Relaxed point defects in TiSi5N8 (P-6)

Each is one defect in a periodic cell, named by the atoms that it adds and removes. Nearby atoms may have rearranged, and its site needn't be the most stable one. Unless it was free, the lattice is the bulk crystal's, which may come from another functional.

Ti in place of one N atom (N71Si45Ti10, charge -1), loosely relaxed in r2SCAN:
126
Lattice="0 0 8.7163 13.3422 0 0 6.6711 11.5546 0" pbc="T T T"
Si 5.99 2.279 0.001
N 8.883 2.441 0.002
N 4.303 2.609 0.009
Si 5.631 5.262 0.007
Si 12.708 6.043 0.003
N 10.976 6.187 0
N 15.837 6.396 0.003
N 6.773 6.552 0.023
Si 15.072 7.954 -0.001
N 9.116 10.059 0.02
Si 13.953 3.588 1.45
N 8.724 0.026 1.451
N 2.33 1.158 1.45
N 6.353 1.39 1.45
N 11.067 1.512 1.45
Si 9.361 1.629 1.45
Si 3.343 2.551 1.45
N 2.298 3.938 1.45
N 8.956 4.838 1.45
N 13.162 5.167 1.45
N 4.675 5.366 1.45
Si 16.29 5.536 1.45
Si 10.014 6.22 1.45
Si 7.276 7.399 1.45
N 8.989 7.602 1.451
N 15.547 8.79 1.45
N 6.599 9.009 1.45
N 11.368 9.026 1.45
Si 9.66 9.208 1.45
Si 16.494 10.26 1.45
Ti 7.711 10.862 1.45
Si 13.693 11.341 1.45
Ti 12.168 1.22 2.945
Si 5.99 2.279 2.899
N 8.883 2.44 2.899
N 4.303 2.609 2.891
N 13.573 2.705 2.929
N 6.658 3.875 2.906
Si 8.372 4.081 2.901
Si 5.631 5.262 2.893
Si 12.708 6.043 2.897
N 10.976 6.187 2.9
N 15.837 6.396 2.897
N 6.773 6.552 2.877
N 13.357 7.668 2.904
Si 15.072 7.953 2.901
Si 12.281 9.042 2.914
N 9.116 10.059 2.881
N 17.426 10.318 2.91
N 13.215 10.51 2.905
Ti 5.983 9.91 3.045
Ti 1.54 0.645 3.154
N 8.967 4.839 4.348
N 8.96 7.593 4.342
Si 9.56 9.226 4.325
N 8.724 0.023 4.365
N 6.352 1.39 4.354
Si 9.34 1.637 4.361
N 11.035 1.58 4.383
Si 3.428 2.682 4.379
Si 13.947 3.644 4.362
N 2.303 3.987 4.359
N 13.166 5.21 4.352
N 4.687 5.376 4.352
Si 16.301 5.576 4.356
Si 10.014 6.23 4.351
Si 7.265 7.295 4.367
N 6.419 8.76 4.436
N 15.536 8.789 4.356
N 11.308 9.049 4.352
Si 16.493 10.251 4.37
Si 13.691 11.34 4.358
N 19.949 11.547 4.383
N 2.568 1.237 4.528
Ti 1.619 0.211 5.809
Ti 12.25 1.272 5.808
Si 6.033 2.286 5.808
N 8.866 2.445 5.808
N 4.381 2.753 5.808
N 13.492 2.808 5.808
N 6.69 3.867 5.808
Si 8.386 4.097 5.808
Si 5.631 5.217 5.808
Si 12.7 6.052 5.808
N 10.967 6.192 5.808
N 15.837 6.412 5.808
N 6.831 6.451 5.808
N 13.338 7.681 5.809
Si 15.055 7.96 5.808
Si 12.247 9.048 5.809
Ti 6.082 9.983 5.808
N 9.048 9.98 5.809
N 17.462 10.307 5.808
N 13.202 10.51 5.808
N 2.566 1.239 7.089
N 11.035 1.58 7.234
Si 3.428 2.683 7.238
Si 7.265 7.296 7.25
N 6.418 8.76 7.181
Si 16.494 10.251 7.248
N 19.95 11.547 7.233
N 8.724 0.023 7.252
N 6.352 1.39 7.263
Si 9.34 1.637 7.257
Si 13.947 3.644 7.254
N 2.303 3.987 7.258
N 8.967 4.839 7.269
N 13.166 5.21 7.265
N 4.687 5.376 7.265
Si 16.301 5.577 7.261
Si 10.014 6.23 7.266
N 8.96 7.593 7.275
N 15.536 8.789 7.261
N 11.307 9.049 7.265
Si 9.56 9.227 7.293
Si 13.691 11.339 7.259
Ti 1.538 0.648 8.463
Ti 5.984 9.911 8.571
Ti 12.168 1.219 8.672
N 13.574 2.704 8.687
N 6.658 3.875 8.711
Si 8.372 4.081 8.715
N 13.358 7.668 8.713
Si 12.281 9.042 8.703
N 17.427 10.32 8.707
N 13.215 10.51 8.712

Ti in place of one N atom (N71Si45Ti10, charge +2, atomic moments summing to 0.8 μB), relaxed in r2SCAN:
126
Lattice="0 0 8.7163 13.3422 0 0 6.6711 11.5546 0" pbc="T T T"
Si 6.013 2.261 -0.001
N 8.916 2.447 0.001
N 4.329 2.681 0.008
Si 8.384 4.079 0
Si 5.58 5.175 0.023
N 11.017 6.173 0.016
N 15.845 6.42 0.045
N 6.733 6.511 0.013
N 13.383 7.74 0.005
Ti 6.138 9.933 0
N 8.994 10 0.002
N 13.263 10.51 0.001
Ti 4.622 7.051 1.446
N 8.764 0.025 1.453
N 2.478 1.168 1.452
N 6.358 1.375 1.452
N 11.071 1.517 1.453
Si 9.367 1.642 1.453
Si 3.401 2.606 1.452
Si 13.879 3.464 1.452
N 15.559 3.871 1.452
N 8.955 4.856 1.452
N 13.465 5.324 1.452
Si 15.361 5.525 1.452
Si 10.036 6.214 1.452
Si 7.316 7.274 1.454
N 8.989 7.592 1.452
N 6.278 8.674 1.456
N 15.731 8.778 1.452
N 11.307 9.101 1.452
Si 9.565 9.226 1.453
Si 16.6 10.33 1.452
Si 13.727 11.345 1.452
N 6.682 11.481 1.455
Ti 1.651 0.297 2.908
Ti 12.193 1.19 2.924
Si 6.012 2.262 2.905
N 8.915 2.447 2.904
N 4.327 2.678 2.897
N 13.431 2.752 2.928
N 6.676 3.849 2.906
Si 8.382 4.08 2.905
Si 5.584 5.182 2.881
Si 12.741 6.124 2.946
N 11.017 6.173 2.889
N 15.844 6.419 2.859
N 6.745 6.509 2.897
N 13.383 7.74 2.899
Si 15.102 8.04 2.927
Si 12.259 9.101 2.908
Ti 6.136 9.933 2.906
N 8.995 10.001 2.903
N 17.557 10.382 2.913
N 13.263 10.51 2.904
N 2.493 1.173 4.346
N 15.617 3.953 4.332
N 8.972 7.572 4.345
N 8.772 0.023 4.361
N 6.361 1.375 4.355
N 11.073 1.548 4.369
Si 9.365 1.642 4.362
Si 3.391 2.629 4.356
Si 13.916 3.636 4.361
N 8.965 4.841 4.353
N 13.205 5.246 4.355
N 4.67 5.334 4.374
Si 16.302 5.536 4.358
Si 10.033 6.208 4.36
Si 7.262 7.29 4.368
N 6.465 8.799 4.364
N 15.637 8.809 4.366
N 11.3 9.087 4.356
Si 9.548 9.204 4.358
Si 16.588 10.294 4.37
Si 13.734 11.34 4.362
N 6.686 11.542 4.359
Ti 1.679 0.315 5.811
Ti 12.242 1.242 5.81
Si 6.003 2.261 5.81
N 8.909 2.45 5.811
N 4.317 2.636 5.81
N 13.489 2.782 5.81
N 6.671 3.849 5.81
Si 8.376 4.085 5.811
Si 5.625 5.212 5.81
Si 12.734 6.089 5.811
N 10.997 6.196 5.811
N 15.832 6.389 5.81
N 6.796 6.477 5.812
N 13.373 7.718 5.811
Si 15.107 7.973 5.811
Si 12.265 9.08 5.811
Ti 6.161 9.959 5.812
N 9.003 10.008 5.811
N 17.563 10.356 5.811
N 13.25 10.51 5.811
N 4.669 5.331 7.245
N 8.772 0.023 7.261
N 2.494 1.172 7.276
N 6.361 1.375 7.265
N 11.074 1.546 7.252
Si 9.365 1.642 7.259
Si 3.391 2.63 7.265
Si 13.916 3.636 7.26
N 15.616 3.953 7.289
N 8.964 4.841 7.268
N 13.206 5.246 7.266
Si 16.302 5.535 7.262
Si 10.033 6.207 7.262
Si 7.26 7.289 7.256
N 8.97 7.57 7.278
N 6.467 8.799 7.259
N 15.637 8.809 7.255
N 11.299 9.087 7.265
Si 9.547 9.203 7.264
Si 16.589 10.294 7.252
Si 13.734 11.34 7.259
N 6.688 11.541 7.264
Ti 1.649 0.295 8.711
Ti 12.19 1.19 8.698
N 13.43 2.752 8.693
N 6.678 3.847 8.713
Si 12.741 6.124 8.676
Si 15.101 8.041 8.694
Si 12.259 9.1 8.713
N 17.557 10.384 8.709

Ti in place of one N atom (N71Si45Ti10, charge +4, atomic moments summing to 0.9 μB), loosely relaxed in r2SCAN:
126
Lattice="0 0 8.7163 13.3422 0 0 6.6711 11.5546 0" pbc="T T T"
Ti 1.69 0.314 0.001
N 8.941 2.432 0.002
N 4.352 2.738 0.009
N 6.717 3.811 0.009
Si 8.427 4.06 0.002
N 11.007 6.182 0.014
N 6.617 6.517 0.047
N 13.38 7.738 0.007
N 8.97 10.001 0.004
N 13.267 10.493 -0.001
N 15.88 6.439 0.056
N 8.767 0.015 1.453
N 2.527 1.176 1.453
N 6.351 1.35 1.452
N 11.084 1.497 1.452
Si 9.379 1.626 1.452
Si 3.416 2.634 1.453
Si 13.889 3.485 1.452
N 15.571 3.886 1.452
N 8.951 4.863 1.453
N 13.472 5.331 1.452
Si 15.371 5.54 1.453
Si 10.037 6.22 1.452
Ti 4.648 7.305 1.456
Si 7.307 7.272 1.452
N 8.963 7.59 1.452
N 6.218 8.669 1.454
N 15.764 8.769 1.452
N 11.291 9.095 1.452
Si 9.554 9.231 1.453
Si 16.607 10.338 1.452
Si 13.728 11.32 1.452
N 6.704 11.482 1.452
N 15.88 6.44 2.849
Ti 1.69 0.315 2.904
Ti 12.208 1.228 2.924
Si 6.021 2.227 2.906
N 8.941 2.432 2.903
N 4.352 2.738 2.896
N 13.447 2.76 2.926
N 6.717 3.811 2.896
Si 8.427 4.059 2.904
Si 5.617 5.085 2.913
Si 12.734 6.125 2.947
N 11.007 6.182 2.891
N 6.616 6.517 2.857
N 13.38 7.738 2.898
Si 15.091 8.049 2.931
Si 12.245 9.094 2.911
Ti 6.16 10 2.923
N 8.97 10.001 2.901
N 17.575 10.347 2.911
N 13.267 10.492 2.906
N 2.522 1.175 4.349
N 15.615 3.96 4.331
N 4.66 5.316 4.346
N 8.925 7.56 4.327
N 6.44 8.806 4.34
N 6.69 11.53 4.343
N 8.783 0.011 4.358
N 6.362 1.359 4.357
N 11.087 1.543 4.37
Si 9.375 1.628 4.365
Si 3.399 2.648 4.359
Si 13.915 3.646 4.365
N 8.95 4.843 4.352
N 13.197 5.247 4.357
Si 16.287 5.542 4.356
Si 10.019 6.212 4.359
Si 7.215 7.291 4.367
N 15.638 8.805 4.368
N 11.275 9.079 4.356
Si 9.524 9.196 4.355
Si 16.594 10.279 4.375
Si 13.74 11.32 4.363
Ti 1.694 0.322 5.811
Ti 12.251 1.253 5.811
Si 6.005 2.247 5.811
N 8.916 2.441 5.811
N 4.326 2.661 5.811
N 13.501 2.776 5.81
N 6.671 3.841 5.811
Si 8.379 4.074 5.811
Si 5.611 5.187 5.811
Si 12.717 6.091 5.811
N 10.977 6.209 5.811
N 15.846 6.396 5.811
N 6.744 6.483 5.81
N 13.364 7.715 5.811
Si 15.097 7.975 5.811
Si 12.249 9.074 5.811
Ti 6.168 9.955 5.811
N 8.967 9.997 5.811
N 17.58 10.346 5.81
N 13.25 10.495 5.811
Si 16.594 10.279 7.246
N 8.783 0.011 7.263
N 2.523 1.175 7.273
N 6.362 1.359 7.264
N 11.087 1.543 7.251
Si 9.375 1.628 7.256
Si 3.399 2.648 7.263
Si 13.915 3.646 7.256
N 15.615 3.96 7.291
N 8.95 4.843 7.27
N 13.197 5.248 7.265
N 4.66 5.316 7.276
Si 16.287 5.542 7.266
Si 10.019 6.212 7.262
Si 7.215 7.291 7.253
N 8.925 7.56 7.294
N 6.44 8.807 7.281
N 15.638 8.805 7.253
N 11.276 9.079 7.265
Si 9.524 9.196 7.266
Si 13.74 11.32 7.258
N 6.691 11.531 7.278
Ti 12.208 1.227 8.697
Si 6.021 2.227 8.715
N 13.447 2.76 8.695
Si 5.618 5.085 8.709
Si 12.734 6.125 8.674
Si 15.091 8.049 8.69
Si 12.245 9.094 8.711
Ti 6.158 9.998 8.699
N 17.575 10.348 8.71

Si in place of one N atom (N71Si46Ti9, charge +1), loosely relaxed in r2SCAN:
126
Lattice="0 0 8.7163 13.3422 0 0 6.6711 11.5546 0" pbc="T T T"
Si 6.006 2.271 0.003
N 8.839 2.424 0.003
N 4.319 2.6 0.007
N 6.654 3.876 -0.001
Si 5.623 5.255 0.005
N 6.758 6.568 0.022
N 9.198 9.922 0.145
Si 7.984 10.34 1.449
N 8.719 0.002 1.453
N 2.281 1.339 1.453
N 6.364 1.378 1.453
N 11.009 1.498 1.453
Si 9.289 1.616 1.453
Si 3.393 2.647 1.453
Si 13.956 3.599 1.453
N 2.294 3.97 1.453
N 8.973 4.782 1.452
N 13.171 5.161 1.453
N 4.678 5.351 1.452
Si 16.302 5.555 1.452
Si 10.068 6.11 1.453
Si 7.326 7.342 1.452
N 9.043 7.482 1.453
N 15.616 8.775 1.452
N 11.516 8.91 1.453
N 6.765 9.045 1.451
Si 9.863 8.982 1.454
Si 16.522 10.27 1.452
Si 13.688 11.323 1.453
N 9.196 9.924 2.761
Si 6.006 2.271 2.902
N 8.839 2.424 2.902
N 4.319 2.6 2.899
N 13.536 2.687 2.922
N 6.654 3.877 2.906
Si 8.359 4.073 2.908
Si 5.623 5.255 2.9
Si 12.74 6.026 2.91
N 11.004 6.144 2.915
N 15.856 6.377 2.908
N 6.758 6.568 2.882
N 13.418 7.639 2.937
Si 15.127 7.94 2.911
Si 12.357 9.007 2.943
N 17.483 10.389 2.908
N 13.234 10.495 2.912
Ti 1.344 0.759 2.963
Ti 12.01 1.326 3.014
Ti 6.059 10.023 3.062
N 13.203 0.042 4.321
N 8.962 7.591 4.347
Si 9.585 9.208 4.318
N 8.73 0.014 4.371
N 2.515 1.141 4.404
N 6.363 1.381 4.355
Si 9.261 1.647 4.376
N 10.965 1.695 4.447
Si 3.413 2.602 4.366
Si 13.957 3.625 4.369
N 2.309 3.931 4.355
N 8.948 4.841 4.352
N 13.184 5.18 4.363
N 4.681 5.365 4.355
Si 16.298 5.537 4.359
Si 10.022 6.214 4.356
Si 7.261 7.31 4.366
N 6.424 8.81 4.406
N 15.599 8.781 4.362
N 11.325 9.033 4.35
Si 16.517 10.262 4.365
Si 13.692 11.329 4.363
Ti 1.689 0.282 5.812
Ti 12.24 1.28 5.811
Si 6.021 2.272 5.811
N 8.773 2.445 5.811
N 4.34 2.634 5.811
N 13.52 2.751 5.811
N 6.646 3.873 5.811
Si 8.341 4.112 5.811
Si 5.612 5.235 5.811
Si 12.718 6.04 5.811
N 10.979 6.185 5.811
N 15.826 6.37 5.811
N 6.8 6.49 5.81
N 13.364 7.672 5.811
Si 15.091 7.944 5.811
Si 12.267 9.031 5.811
Ti 6.075 10.009 5.809
N 9.05 10.002 5.811
N 17.493 10.349 5.811
N 13.209 10.497 5.811
N 2.514 1.141 7.218
Si 9.26 1.647 7.245
N 10.964 1.693 7.173
N 6.423 8.811 7.213
N 8.729 0.014 7.251
N 13.203 0.041 7.296
N 6.363 1.381 7.267
Si 3.413 2.602 7.256
Si 13.957 3.625 7.253
N 2.309 3.931 7.267
N 8.948 4.841 7.269
N 13.183 5.18 7.259
N 4.681 5.365 7.266
Si 16.298 5.537 7.262
Si 10.022 6.214 7.266
Si 7.26 7.31 7.255
N 8.961 7.591 7.274
N 15.599 8.781 7.26
N 11.325 9.032 7.272
Si 9.585 9.207 7.304
Si 16.517 10.262 7.256
Si 13.691 11.329 7.259
Ti 12.007 1.325 8.607
Ti 6.059 10.024 8.558
Ti 1.339 0.764 8.658
N 13.534 2.687 8.699
Si 8.359 4.072 8.713
Si 12.74 6.026 8.712
N 11.004 6.144 8.707
N 15.856 6.377 8.713
N 13.418 7.639 8.685
Si 15.127 7.94 8.711
Si 12.356 9.007 8.679
N 17.483 10.39 8.713
N 13.233 10.495 8.71

Si in place of one N atom (N71Si46Ti9, charge +3), loosely relaxed in r2SCAN:
126
Lattice="0 0 8.7163 13.3422 0 0 6.6711 11.5546 0" pbc="T T T"
Ti 1.777 0.483 0.01
Ti 12.223 1.241 0.002
Si 6.044 2.234 0.011
N 8.955 2.425 0.01
N 4.361 2.695 0.022
N 6.715 3.809 0.004
Si 8.412 4.058 0.01
N 10.983 6.19 0.025
N 15.683 6.388 0.003
N 6.758 6.454 0.029
N 13.305 7.734 0.009
Si 5.021 8.306 0.022
Si 12.215 9.104 0.01
N 8.865 10.024 0.01
N 17.621 10.075 0.013
Ti 6.65 10.173 0.015
N 13.248 10.496 0.009
Si 5.612 5.123 0.124
N 6.259 8.703 1.354
N 15.471 11.541 1.439
N 2.543 1.215 1.514
N 6.387 1.35 1.465
N 11.097 1.477 1.457
Si 9.384 1.609 1.461
Si 3.446 2.672 1.476
Si 13.903 3.493 1.472
N 15.581 3.9 1.466
N 8.97 4.837 1.462
N 13.425 5.297 1.463
Si 15.379 5.563 1.464
Si 10.011 6.22 1.465
Si 7.267 7.242 1.475
N 8.941 7.595 1.46
N 15.554 8.8 1.466
N 11.246 9.139 1.458
Si 9.511 9.223 1.465
Si 16.564 10.223 1.471
Si 13.744 11.309 1.461
N 6.721 11.532 1.485
Si 5.627 5.159 2.819
Ti 1.671 0.311 2.933
Ti 12.223 1.214 2.941
Si 6.041 2.243 2.918
N 8.943 2.419 2.911
N 4.361 2.691 2.918
N 13.457 2.745 2.939
N 6.71 3.821 2.918
Si 8.409 4.059 2.914
N 10.987 6.181 2.9
N 15.71 6.395 2.914
N 6.764 6.475 2.905
N 13.311 7.734 2.913
Si 15.036 8.015 2.933
Si 12.216 9.104 2.916
Ti 6.114 9.931 2.917
N 8.936 9.998 2.918
N 17.55 10.287 2.92
N 13.249 10.498 2.916
Si 12.712 6.109 2.955
N 15.619 3.946 4.347
N 4.665 5.34 4.314
Si 16.285 5.548 4.344
N 2.523 1.165 4.366
N 6.382 1.359 4.37
N 11.087 1.528 4.381
Si 9.37 1.615 4.374
Si 3.412 2.647 4.367
Si 13.922 3.645 4.374
N 8.976 4.819 4.368
N 13.16 5.221 4.372
Si 10.016 6.202 4.367
Si 7.242 7.257 4.366
N 8.943 7.563 4.357
N 6.446 8.792 4.373
N 15.583 8.786 4.376
N 11.257 9.112 4.371
Si 9.511 9.191 4.371
Si 16.556 10.23 4.374
Si 13.733 11.314 4.373
N 6.672 11.521 4.372
N 15.453 11.549 4.371
Ti 1.683 0.316 5.813
Ti 12.263 1.256 5.81
Si 6.029 2.251 5.819
N 8.922 2.425 5.828
N 4.349 2.667 5.812
N 13.508 2.767 5.821
N 6.677 3.844 5.821
Si 8.384 4.068 5.822
Si 5.595 5.186 5.815
Si 12.696 6.07 5.824
N 10.965 6.216 5.824
N 15.838 6.383 5.818
N 6.761 6.47 5.815
N 13.331 7.699 5.825
Si 15.067 7.943 5.816
Si 12.234 9.075 5.823
Ti 6.112 9.933 5.83
N 8.933 9.993 5.824
N 17.552 10.278 5.821
N 13.247 10.49 5.824
N 2.561 1.208 7.234
N 6.385 1.355 7.271
N 11.098 1.488 7.271
Si 9.382 1.611 7.273
Si 3.438 2.686 7.266
Si 13.935 3.644 7.263
N 15.626 3.959 7.29
N 8.964 4.836 7.275
N 13.155 5.21 7.276
N 4.665 5.334 7.328
Si 16.281 5.557 7.292
Si 10.012 6.214 7.274
Si 7.246 7.221 7.267
N 8.926 7.583 7.286
N 15.578 8.782 7.262
N 11.247 9.12 7.278
Si 9.507 9.211 7.273
Si 16.567 10.219 7.265
Si 13.741 11.31 7.273
N 6.727 11.538 7.255
N 15.473 11.538 7.296
N 6.243 8.688 7.395
N 13.51 2.719 8.707
Si 12.71 6.107 8.69
Si 15.024 8.016 8.711

Si in place of one N atom (N71Si46Ti9, charge +5), loosely relaxed in r2SCAN:
126
Lattice="0 0 8.7163 13.3422 0 0 6.6711 11.5546 0" pbc="T T T"
Si 6.042 2.267 0.003
N 8.926 2.449 0.013
N 4.346 2.604 0.003
N 6.678 3.868 0
Si 8.379 4.089 0
Si 5.615 5.22 0.004
N 6.745 6.551 0.018
N 9.037 10.032 0.125
N 8.745 0.004 1.452
N 2.357 1.314 1.453
N 6.394 1.381 1.453
N 11.096 1.409 1.453
Si 9.343 1.61 1.452
Si 3.443 2.692 1.453
Si 13.979 3.615 1.452
N 2.307 3.971 1.452
N 8.956 4.836 1.452
N 13.148 5.142 1.452
N 4.676 5.33 1.453
Si 16.303 5.574 1.452
Si 10.066 6.146 1.453
Si 7.321 7.269 1.452
N 9.026 7.552 1.453
N 15.561 8.762 1.452
N 6.69 8.984 1.452
Si 9.839 9.036 1.453
N 11.469 9.013 1.453
Si 7.902 10.21 1.453
Si 16.462 10.222 1.452
Si 13.699 11.324 1.453
N 9.036 10.033 2.78
Si 6.042 2.267 2.902
N 8.926 2.449 2.892
N 4.346 2.603 2.902
N 13.598 2.647 2.915
N 6.678 3.868 2.906
Si 8.379 4.089 2.905
Si 5.616 5.22 2.901
Si 12.717 6.021 2.912
N 10.986 6.187 2.913
N 15.843 6.386 2.908
N 6.745 6.551 2.886
N 13.373 7.644 2.935
Si 15.087 7.934 2.914
Si 12.34 9.032 2.947
N 17.446 10.294 2.912
N 13.247 10.497 2.914
Ti 1.575 0.674 3.011
Ti 12.102 1.352 3.015
Ti 5.931 9.911 3.066
N 19.945 11.543 4.224
N 8.932 7.62 4.337
N 11.27 9.1 4.341
Si 9.542 9.217 4.348
N 8.748 0.02 4.372
N 2.543 1.206 4.433
N 6.402 1.389 4.355
Si 9.269 1.651 4.369
N 11.018 1.662 4.416
Si 3.474 2.695 4.369
Si 13.975 3.627 4.371
N 2.314 3.951 4.362
N 8.941 4.871 4.351
N 13.153 5.152 4.364
N 4.676 5.34 4.356
Si 16.297 5.569 4.361
Si 10.017 6.231 4.354
Si 7.251 7.263 4.366
N 6.353 8.771 4.406
N 15.562 8.78 4.369
Si 16.477 10.239 4.382
Si 13.698 11.328 4.364
Ti 1.639 0.318 5.811
Ti 12.2 1.296 5.811
Si 6.065 2.272 5.811
N 8.852 2.467 5.81
N 4.379 2.651 5.811
N 13.555 2.687 5.811
N 6.674 3.87 5.811
Si 8.363 4.128 5.811
Si 5.609 5.205 5.811
Si 12.69 6.035 5.81
N 10.957 6.221 5.811
N 15.811 6.385 5.811
N 6.785 6.482 5.811
N 13.316 7.677 5.81
Si 15.046 7.941 5.811
Si 12.237 9.058 5.811
Ti 6.071 9.969 5.81
N 8.959 10.039 5.811
N 17.516 10.363 5.811
N 13.21 10.5 5.811
N 8.748 0.02 7.25
N 2.543 1.206 7.189
N 11.017 1.663 7.205
N 6.354 8.772 7.216
Si 16.477 10.239 7.239
N 6.403 1.389 7.266
Si 9.269 1.651 7.252
Si 3.474 2.696 7.252
Si 13.976 3.627 7.25
N 2.314 3.951 7.26
N 8.942 4.87 7.271
N 13.153 5.153 7.257
N 4.676 5.34 7.266
Si 16.297 5.569 7.26
Si 10.017 6.231 7.267
Si 7.251 7.264 7.255
N 8.932 7.62 7.284
N 15.561 8.78 7.252
N 11.27 9.1 7.281
Si 9.542 9.217 7.274
Si 13.698 11.328 7.257
N 19.945 11.545 7.398
Ti 1.575 0.675 8.611
Ti 12.102 1.353 8.606
Ti 5.932 9.914 8.555
N 13.598 2.648 8.706
Si 12.717 6.022 8.71
N 10.986 6.187 8.708
N 15.843 6.386 8.714
N 13.374 7.644 8.687
Si 15.087 7.934 8.707
Si 12.34 9.032 8.674
N 17.447 10.293 8.709
N 13.247 10.497 8.708

Si in place of one N atom (N71Si46Ti9, charge -1), loosely relaxed in r2SCAN:
126
Lattice="0 0 8.7163 13.3422 0 0 6.6711 11.5546 0" pbc="T T T"
N 10.972 6.188 0.001
N 15.841 6.408 0.001
N 13.217 10.515 0.001
Si 0 0 1.448
N 8.757 0.016 1.452
N 2.584 1.131 1.453
N 6.354 1.378 1.452
Si 9.368 1.632 1.451
N 11.072 1.676 1.451
Si 3.401 2.628 1.452
Si 13.943 3.703 1.451
N 2.307 3.965 1.451
N 8.972 4.814 1.452
N 13.19 5.274 1.452
N 4.689 5.365 1.452
Si 16.304 5.564 1.452
Si 10.009 6.209 1.452
Si 7.247 7.297 1.452
N 8.952 7.576 1.452
N 6.357 8.752 1.452
N 15.523 8.786 1.452
N 11.315 9.052 1.452
Si 9.579 9.185 1.452
Si 16.507 10.223 1.452
Si 13.716 11.337 1.452
Si 6.003 2.266 2.906
N 8.873 2.419 2.909
N 4.33 2.662 2.909
N 13.493 2.892 2.913
N 6.672 3.852 2.906
Si 8.38 4.066 2.905
Si 5.633 5.225 2.906
Si 12.707 6.085 2.907
N 10.971 6.188 2.902
N 15.841 6.408 2.903
N 6.813 6.475 2.909
N 13.343 7.703 2.911
Si 15.062 7.962 2.907
Si 12.26 9.063 2.907
N 9.101 9.98 2.914
N 17.435 10.24 2.914
N 13.217 10.515 2.903
Ti 1.824 0.272 2.966
Ti 12.194 1.446 2.964
Ti 5.995 9.839 2.965
N 0.002 0 4.409
N 8.74 0.003 4.363
N 2.518 1.214 4.42
N 6.351 1.375 4.357
Si 9.339 1.619 4.367
N 11.033 1.573 4.42
Si 3.404 2.659 4.367
Si 13.945 3.695 4.37
N 2.304 3.986 4.362
N 8.977 4.813 4.357
N 13.184 5.265 4.363
N 4.687 5.369 4.357
Si 16.304 5.576 4.357
Si 10.019 6.203 4.357
Si 7.273 7.279 4.367
N 8.972 7.568 4.362
N 6.464 8.768 4.42
N 15.534 8.786 4.363
N 11.31 9.061 4.364
Si 9.57 9.187 4.371
Si 16.513 10.23 4.371
Si 13.705 11.332 4.358
Ti 1.637 0.301 5.81
Ti 12.264 1.268 5.81
Si 6.012 2.267 5.81
N 8.841 2.419 5.809
N 4.346 2.69 5.81
N 13.505 2.822 5.809
N 6.672 3.852 5.81
Si 8.375 4.073 5.81
Si 5.629 5.217 5.81
Si 12.706 6.089 5.809
N 10.974 6.186 5.81
N 6.829 6.448 5.81
N 15.842 6.411 5.81
N 13.343 7.704 5.809
Si 15.06 7.959 5.81
Si 12.263 9.063 5.81
Ti 6.113 9.987 5.811
N 9.035 10.005 5.811
N 17.489 10.284 5.81
N 13.214 10.514 5.81
N 13.341 0.001 7.202
N 2.518 1.215 7.199
N 11.033 1.575 7.198
Si 13.946 3.695 7.248
N 6.465 8.768 7.199
Si 9.571 9.186 7.249
Si 16.513 10.229 7.249
N 8.74 0.003 7.258
N 6.351 1.375 7.263
Si 9.339 1.619 7.252
Si 3.404 2.66 7.252
N 2.304 3.986 7.257
N 8.977 4.813 7.263
N 13.185 5.265 7.255
N 4.687 5.369 7.263
Si 16.304 5.576 7.262
Si 10.02 6.203 7.262
Si 7.273 7.278 7.252
N 8.972 7.568 7.258
N 15.533 8.786 7.256
N 11.311 9.06 7.256
Si 13.705 11.332 7.262
Ti 1.829 0.273 8.656
Ti 12.195 1.447 8.655
Si 6.003 2.266 8.714
N 8.873 2.419 8.711
N 4.329 2.661 8.711
N 13.493 2.893 8.705
N 6.672 3.852 8.714
Si 8.38 4.066 8.714
Si 5.633 5.225 8.714
Si 12.707 6.085 8.712
N 6.813 6.476 8.711
N 13.343 7.704 8.709
Si 15.062 7.963 8.713
Si 12.259 9.063 8.713
Ti 5.993 9.836 8.656
N 9.103 9.98 8.707
N 17.434 10.237 8.706
